Relaxed crystal structures

Ba3PN (P63/mmc), relaxed in r2SCAN+rVV10:
{"group": "P6_3/mmc", "cell": {"a": 7.185, "c": 6.466}, "sites": [["Ba", "6h", 0.1664, 0.3328, 0.25], ["P", "2d", "1/3", "2/3", 0.75], ["N", "2a", 0, 0, 0]]}

Ba3PN (P21/c), relaxed in r2SCAN+rVV10:
{"group": "P2_1/c", "cell": {"a": 7.218, "b": 6.651, "c": 14.251, "beta": 120.14}, "sites": [["Ba", "4e", 0.1282, 0.1722, 0.1506], ["Ba", "4e", 0.1987, 0.166, 0.4175], ["Ba", "4e", 0.331, 0.6673, 0.3154], ["P", "4e", 0.3367, 0.7427, 0.0847], ["N", "4e", 0.0012, 0.5592, 0.7512]]}

Ba3PtN (P21/c), relaxed in r2SCAN+rVV10:
{"group": "P2_1/c", "cell": {"a": 7.127, "b": 6.746, "c": 14.011, "beta": 120.21}, "sites": [["Ba", "4e", 0.1431, 0.1229, 0.1578], ["Ba", "4e", 0.1922, 0.1213, 0.4226], ["Ba", "4e", 0.33, 0.6197, 0.322], ["Pt", "4e", 0.3348, 0.7405, 0.0818], ["N", "4e", 0.0027, 0.6111, 0.7518]]}

Ba3PtN (Pnma), relaxed in r2SCAN+rVV10:
{"group": "Pnma", "cell": {"a": 9.106, "b": 4.305, "c": 14.422}, "sites": [["Ba", "4c", 0.2858, 0.25, 0.2097], ["Ba", "4c", 0.1726, 0.25, 0.4883], ["Ba", "4c", 0.0227, 0.25, 0.8908], ["Pt", "4c", 0.4407, 0.25, 0.8374], ["N", "4c", 0.141, 0.25, 0.0597]]}

Ba3PN (Pnma), relaxed in r2SCAN+rVV10:
{"group": "Pnma", "cell": {"a": 8.518, "b": 4.514, "c": 14.926}, "sites": [["Ba", "4c", 0.2865, 0.25, 0.2138], ["Ba", "4c", 0.174, 0.25, 0.4971], ["Ba", "4c", 0.0405, 0.25, 0.8947], ["P", "4c", 0.4251, 0.25, 0.8391], ["N", "4c", 0.1323, 0.25, 0.0679]]}
